Relaxed structures: amorphous As27Ge18Ga13Te34.4Se7.6

A learned potential made each cell by melting and quenching, and set its density. DFT then relaxed only the atoms.

A cell of the glass (As22Ga10Ge15Se6Te28), relaxed in r2SCAN-D3:
81
Lattice="13.5036 0 0 0 13.5036 0 0 0 13.5036" pbc="T T T"
Te 3.397 5.85 0.146
Ga 11.82 10.708 0.214
Te 10.926 3.423 0.495
Ge 8.056 6.284 0.536
As 5.968 12.415 0.826
Se 2.077 12.247 0.9
Ge 5.598 1.321 1.049
Ga 9.995 7.792 1.005
Te 12.422 6.899 1.202
As 9.27 0.534 1.483
Ge 7.724 2.441 1.559
As 6.317 6.453 2.284
Ge 4.014 12.464 2.345
Te 6.698 9.086 2.427
As 7.842 12.246 2.438
Te 13.393 1.376 2.912
Te 11.787 11.27 2.926
Te 3.949 1.504 3.086
Ga 0.711 12.305 3.143
Te 2.217 8.941 3.16
Ga 10.931 0.293 3.319
Te 9.294 8.631 3.519
As 7.063 3.346 3.725
Ge 3.703 10.829 4.17
Te 9.29 4.597 4.304
As 6.503 12.965 4.403
Ge 7.602 6.706 4.519
As 12.58 4.257 4.824
As 1.434 5.114 4.826
Ga 5.848 9.899 4.962
Ge 7.615 1.459 5.195
As 12.1 8.235 5.234
As 2.049 12.135 5.412
As 13.367 2.006 5.461
Ge 1.085 8.567 5.469
Te 10.138 0.96 5.744
As 2.162 2.942 5.883
As 7.615 11.332 5.86
Te 11.378 10.431 6.429
Te 5.448 4.534 6.495
Te 5.121 8.076 6.648
As 1.533 6.549 6.803
Te 4.061 13.387 6.902
Ga 9.513 4.587 6.999
As 1.197 10.466 7.069
As 11.98 4.481 7.163
As 6.353 2.137 7.27
Ge 12.502 6.83 7.251
Ge 5.965 11.817 7.604
Te 8.707 7.087 7.928
Te 1.287 3.558 8.289
Te 8.56 2.737 8.577
As 5.468 9.666 8.692
Ge 3.006 9.748 8.784
Ge 5.16 5.441 8.986
As 11.735 9.883 9.001
As 11.083 7.53 9.199
Te 9.591 11.436 9.416
Te 3.049 7.126 9.656
Te 6.551 13.203 9.842
Te 11.693 1.768 9.863
Te 3.655 3.336 9.873
Ge 7.546 5.588 10.043
Te 2.344 12.988 10.279
Te 13.398 5.379 10.932
As 2.101 10.505 11.007
Ga 10.701 13.201 11.11
Ge 7.56 11.268 11.51
Ge 12.462 3.155 11.867
Ga 2.15 4.445 11.91
Te 7.001 7.565 11.871
Ga 4.27 7.641 11.998
Te 8.361 0.333 12.185
Se 4.171 10.039 12.187
Se 4.509 1.819 12.551
Se 12.43 12.703 12.612
Ga 2.417 0.528 12.657
Se 1.025 2.569 13.091
As 8.469 3.921 13.205
Te 0.125 8.908 13.259
Se 9.67 9.828 13.296

A cell of the glass (As21Ga11Ge14Se6Te27), relaxed in r2SCAN-D3:
79
Lattice="13.3821 0 0 0 13.3821 0 0 0 13.3821" pbc="T T T"
As 9.652 3.556 0.125
As 5.236 0.425 0.293
Ga 3.736 4.165 0.27
Te 5.674 10.694 0.725
As 2.071 11.872 1.087
Ge 13.344 13.184 1.35
Te 8.317 11.357 1.41
As 3.07 0.687 1.549
Te 2.895 8.05 1.458
Ge 12.534 9.468 1.468
Ge 10.785 7.724 1.713
As 11.972 5.495 1.918
Ge 6.246 1.877 2.029
As 8.361 3.339 2.211
Te 11.537 11.66 2.471
Te 13.13 2.132 2.555
Se 3.065 4.165 2.569
Te 6.95 5.569 2.74
As 0.923 8.713 3.031
Ga 4.976 11.314 3.126
As 0.502 6.292 3.311
Ga 5.158 3.624 3.367
As 2.781 12.393 3.364
As 9.461 7.907 3.8
Ge 8.354 10.134 3.772
Te 6.277 0.139 4.053
Te 10.709 4.525 4.255
Te 6.006 9.192 4.277
Te 9.05 0.638 4.675
Ge 11.695 1.929 4.784
As 2.259 2.276 5.279
Ge 12.493 6.217 5.321
As 5.89 2.996 5.634
As 9.242 11.584 5.744
Te 11.074 8.359 5.801
Te 7.299 5.272 5.889
Te 3.418 6.381 6.009
Ge 1.174 9.429 6.434
As 0.138 2.791 6.617
Te 3.485 0.451 6.792
Se 3.454 10.374 6.806
As 3.771 3.291 6.897
As 5.746 7.158 6.93
Se 7.257 11.425 7.026
Te 13.084 11.836 6.986
Ge 13.122 5.134 7.43
Ga 1.877 6.14 8.137
Ga 1.498 13.189 8.405
Te 9.252 4.137 8.526
Ge 11.034 6.145 8.594
Se 6.385 1.506 8.89
Ga 7.695 12.911 8.893
Te 10.258 0.395 9.065
Te 0.491 2.092 9.105
Te 0.869 8.403 9.06
Ga 3.013 9.913 9.086
Ge 5.706 6.265 9.308
Te 10.321 9.392 9.304
Ge 11.747 11.568 9.291
Te 3.424 4.99 9.938
Se 2.252 11.93 10.348
Te 5.072 8.784 10.376
Ge 7.584 4.967 10.471
Ga 6.763 2.632 10.962
Te 11.655 5.936 11.238
Te 7.626 11.743 11.224
Ga 13.25 11.763 11.296
Ga 3.584 7.019 11.705
Ge 11.065 8.512 11.68
As 9.684 13.308 11.693
Se 4.517 2.315 12.214
Te 13.013 0.774 12.317
Ga 9.116 5.705 12.3
As 13.183 9.583 12.451
As 8.288 1.667 12.655
Te 1.253 4.438 12.804
As 1.415 7.087 12.869
Te 5.564 6.029 13.177
As 9.177 8.032 13.261

A cell of the glass (As22Ga10Ge14Se6Te28), relaxed in r2SCAN-D3:
80
Lattice="13.4552 0 0 0 13.4552 0 0 0 13.4552" pbc="T T T"
Te 11.883 4.64 0.522
Ge 3.123 12.772 0.586
As 2.513 3.332 0.711
As 7.877 13.288 1.265
Te 9.515 11.186 1.378
As 11.469 12.906 1.66
Te 7.188 7.303 1.79
Te 6.094 2.801 1.916
As 9.739 1.304 2.035
Ge 0.59 4.141 1.965
Ga 7.86 4.701 2.045
Te 11.683 8.246 2.95
Te 4.413 10.129 3.009
As 1.139 6.153 3.332
Te 2.014 13.314 3.27
Ga 9.329 7.18 3.39
Te 3.712 5.611 3.515
Te 12.76 2.609 3.603
Se 9.479 4.822 3.733
Ga 5.298 7.821 3.825
Te 12.274 12.211 4.043
As 3.17 2.053 4.149
As 7.858 10.822 4.341
Te 9.131 1.2 4.598
Ge 9.865 12.187 4.93
Ge 3.112 11.39 5.022
Ge 0.395 4.491 5.095
Te 5.139 13.406 5.093
Ge 12.368 8.047 5.47
Te 8.623 8.592 5.552
Te 6.443 3.842 5.778
Te 1.409 8.768 5.838
Ga 3.893 4.637 6.034
As 2.078 2.992 6.173
As 6.229 7.583 6.159
As 6.693 11.52 6.459
Te 12.055 5.724 6.634
As 5.027 9.724 6.637
Ge 5.833 1.669 7.068
As 11.573 9.744 7.223
As 10.111 11.753 7.316
Ga 0.52 10.137 7.902
Te 0.909 12.67 7.861
Te 3.861 6.367 8.039
Te 8 0.492 8.111
Te 11.608 2.229 8.308
Ga 11.871 13.024 8.422
Se 4.276 2.329 8.77
Te 8.025 4.754 8.946
Te 4.441 12.302 9.04
Te 10.208 8.559 9.139
As 4.413 9.681 9.073
As 8.188 10.413 9.137
Ga 5.229 4.522 9.271
Ge 9.229 2.39 9.417
Te 1.247 4.198 9.99
Se 0.577 8.842 9.968
As 11.362 5.452 10.418
As 6.448 9.112 10.376
Ge 0.286 1.74 10.585
Se 11.478 12.132 10.812
Ga 11.99 9.755 10.895
As 6.287 1.167 11.185
As 8.967 5.821 11.207
Ge 9.098 11.248 11.493
Ge 12.028 3.348 11.59
As 4.616 12.785 11.624
Te 5.011 5.258 11.819
Ge 2.427 9.161 11.814
As 9.694 2.128 11.902
Ge 8.202 0.091 12.273
Ga 2.304 4.88 12.252
Ga 12.459 6.672 12.335
Te 5.934 10.604 12.479
Ge 6.188 3.064 12.787
As 8.493 4.027 12.859
Se 11.351 8.703 12.92
Se 1.38 7.058 13.007
Te 1.31 1.243 13.228
Te 1.24 10.953 13.438

A cell of the glass (As21Ga11Ge14Se6Te27), relaxed in r2SCAN-D3:
79
Lattice="13.3821 0 0 0 13.3821 0 0 0 13.3821" pbc="T T T"
Te 4.711 1.108 0.116
Ga 7.505 4.701 0.629
As 0.6 8.324 0.567
Te 6.015 10.739 0.59
As 10.52 1.768 0.69
As 5.046 4.977 0.977
Ge 2.54 9.873 1.132
Te 12.539 4.847 1.152
Ge 4.968 7.418 1.152
Ge 7.257 8.444 1.314
Se 0.622 13.093 1.443
Ge 10.279 6.376 1.527
Ge 10.227 12.814 1.632
As 11.163 8.586 2.169
Te 2.349 3.175 2.586
Ga 4.42 1.406 2.719
As 11.442 2.996 2.662
Se 8.691 5.112 2.739
Ge 12.292 11.678 2.702
Te 3.003 7.687 2.765
Ge 0.201 1.631 3.003
Te 8.841 9.035 3.313
Te 8.14 12.52 3.284
Te 3.772 12.331 3.653
Se 6.016 2.79 3.914
Ge 12.008 8.347 4.581
Ge 7.541 1.214 4.757
Te 12.08 5.766 4.868
Te 12.7 13.176 5.028
Te 1.213 9.46 5.184
Se 9.539 2.237 5.458
Te 5.688 8.902 5.457
Ga 2.041 13.084 5.54
Se 2.518 5.693 5.724
Ga 5.076 11.385 5.891
Te 2.769 2.157 6.062
Ga 3.274 8.013 6.057
As 5.782 5.244 6.541
As 10.811 11.758 6.465
As 6.445 13.36 6.71
Ga 0.346 5.719 6.898
Te 9.254 6.418 6.914
As 11.229 9.386 7.094
Ge 9.006 3.827 7.205
Te 3.077 11.78 7.629
Ga 4.31 0.853 7.698
Te 13.187 3.19 7.69
As 0.196 9.772 7.67
As 6.695 3.38 7.874
Ge 3.649 5.119 7.967
As 6.912 6.836 8.056
As 8.38 10.421 8.321
Ge 0.73 7.526 8.553
Ga 10.792 3.247 8.734
Te 3.33 7.871 8.742
As 11.743 12.245 8.689
Ge 7.837 12.807 8.725
Ge 1.22 1.32 9.296
As 10.559 10.216 9.476
Te 10.053 0.704 9.57
Te 3.707 1.989 9.928
Te 6.799 4.955 9.948
Te 6.97 9.419 10.23
Se 6.532 13.259 10.631
Te 10.704 4.603 10.944
As 13.328 7.287 10.886
Te 1.617 11.369 11.447
As 0.725 1.881 11.844
As 13.097 9.509 11.937
Ga 7.47 11.397 11.851
Te 3.498 4.859 12.209
As 2.02 7.365 12.211
As 13.225 13.044 12.448
Ga 12.05 3.105 12.478
As 4.304 9.027 12.725
Te 8.666 6.993 12.845
Te 9.904 11.354 12.848
Te 8.043 2.212 13.377
Ga 2.59 2.593 13.357

A cell of the glass (As22Ga10Ge15Se6Te28), relaxed in r2SCAN-D3:
81
Lattice="13.5036 0 0 0 13.5036 0 0 0 13.5036" pbc="T T T"
Te 5.481 13.364 0.401
As 3.986 5.087 0.475
Te 1.119 7.137 0.702
Ga 12.545 8.673 0.942
Ga 3.806 11.274 0.909
Te 2.223 1.702 0.971
Te 7.629 7.114 1.079
Ga 4.953 7.298 1.055
Ga 0.397 3.456 1.444
Ge 13.408 10.86 1.698
As 10.017 4.304 1.792
As 6.62 3.285 2.148
Te 12.338 1.425 2.376
As 9.716 1.929 2.394
Se 10.961 7.765 2.719
As 7.991 5.199 2.889
Te 6.915 10.542 2.925
Ge 7.14 13.316 3.113
Te 4.423 4.429 3.159
Te 3.644 8.049 3.168
Ga 3.346 1.863 3.289
Ge 4.08 10.847 3.394
Ga 11.398 5.41 3.472
Te 10.958 11.466 3.59
Te 0.518 4.982 3.667
As 1.22 11.229 3.784
Se 4.841 0.099 3.944
Ge 11.674 9.168 4.56
Ga 13.265 2.634 4.658
Ga 9.372 1.833 4.828
As 0.59 9.193 5.046
As 13.031 12.516 5.096
Te 7.246 9.176 5.324
Te 1.825 1.359 5.432
Te 7.172 2.949 5.694
As 10.401 5.154 5.744
Te 8.697 12.933 5.751
As 4.729 8.759 5.931
As 11.23 2.889 6.123
Te 4.822 6.174 6.442
As 10.56 8.404 6.625
Te 12.433 6.476 6.798
Te 3.747 12.051 6.816
As 0.144 10.773 6.888
As 7.049 0.846 7.297
Te 1.613 4.308 7.688
As 11.486 10.149 8.028
As 1.936 8.555 8.17
Ge 4.113 9.844 8.2
Ge 3.068 6.364 8.338
Te 7.584 5.102 8.469
Ge 10.781 2.874 8.626
Ge 8.938 1.253 8.888
As 2.798 12.929 9.12
Ge 11.998 6.298 9.411
Se 10.281 12.871 9.49
Ge 9.912 5.002 9.588
As 12.921 2.296 9.723
Te 7.444 8.603 9.804
Te 4.082 1.532 10.031
As 0.318 4.636 10.009
Ga 12.308 8.714 9.98
As 6.317 11.737 10.086
As 3.957 11.172 10.399
Ge 6.523 6.339 10.472
Te 1.304 8.926 10.631
Te 4.014 5.705 10.752
Te 8.011 1.841 11.329
Ge 5.913 0.211 11.368
Ga 10.342 0.401 11.679
Ge 9.499 10.79 11.788
Ge 6.987 10.161 11.93
Se 12.106 2.002 11.971
Se 9.724 4.801 12.013
Te 10.919 8.536 12.344
Ge 7.474 5.41 12.534
Te 4.521 9.184 12.791
Te 13.075 5.125 13.132
As 5.886 3.67 13.303
Te 1.378 11.638 13.267
Se 10.281 12.342 13.454

A cell of the glass (As22Ga10Ge15Se6Te28), relaxed in r2SCAN-D3:
81
Lattice="13.5036 0 0 0 13.5036 0 0 0 13.5036" pbc="T T T"
As 4.193 0.19 0.121
As 12.309 10.685 0.057
Te 12.875 5.356 0.613
Ge 5.763 7.988 0.62
Ga 1.87 6.263 0.679
Se 9.402 12.598 0.724
Te 0.549 0.822 0.824
Te 6.207 1.731 0.811
Se 10.327 2.614 1.152
As 11.94 8.476 1.195
As 6.782 5.736 1.319
Se 2.144 8.509 1.37
Te 5.81 11.359 1.78
Te 2.933 4.257 1.892
Ge 9.481 8.666 1.863
As 2.758 0.627 2.22
Ga 12.316 1.857 2.409
Ga 8.027 12.361 2.646
As 2.739 11.645 2.771
Ge 4.86 5.639 2.895
Ga 0.261 8.907 2.925
As 8.301 6.724 3.059
Ge 7.98 3.064 3.451
As 4.585 8.062 3.51
Se 0.463 11.264 3.582
Se 13.017 3.603 3.945
Te 9.536 10.471 3.852
Te 11.459 0.133 4.418
Te 7.841 0.642 4.511
Ge 10.481 6.156 4.62
As 6.7 7.648 4.695
As 4.422 11.559 4.703
Te 5.478 3.923 4.839
Te 0.484 7.188 4.866
Ge 4.893 0.562 5.337
Ga 2.902 7.992 5.386
Te 2.243 1.494 5.479
Ge 11.615 2.503 5.49
Te 9.392 3.908 5.792
Ga 8.177 9.273 5.799
Ge 2.85 4.079 6.04
Ge 13.453 13.016 6.338
Te 2.818 10.503 6.544
Ge 6.637 5.835 6.555
Te 9.815 7.532 6.818
Te 4.183 6.83 7.457
Te 7.074 10.573 7.729
Se 11.516 11.704 7.699
Te 12.861 1.957 7.807
As 5.115 0.524 7.917
Te 8.462 0.698 7.949
Ga 4.795 9.392 7.989
As 2.698 1.097 8.174
As 5.719 2.932 8.162
As 3.335 3.474 8.511
Ga 10.919 0.382 8.657
Te 0.402 8.456 8.838
Ga 12.742 10.7 9.523
Te 6.863 6.586 10.008
As 12.579 5.031 10.39
Ge 8.038 0.684 10.509
Te 4.155 9.74 10.611
Te 6.979 3.107 10.671
As 10.128 4.525 10.732
Te 0.925 12.254 10.739
Ge 1.696 8.741 11.047
As 8.809 8.052 11.146
Te 6.496 12.221 11.076
Te 10.625 0.38 11.328
Te 10.901 10.232 11.405
Te 2.512 6.237 11.548
Ge 5.03 7.384 11.706
Te 3.235 1.933 11.845
As 12.322 6.938 12.06
As 13.413 3.488 12.181
Ge 11.031 2.864 12.356
As 9.941 6.289 12.456
Ge 5.122 3.637 12.742
As 1.186 10.553 12.739
Ga 7.553 11.467 13.281
As 7.926 8.992 13.352
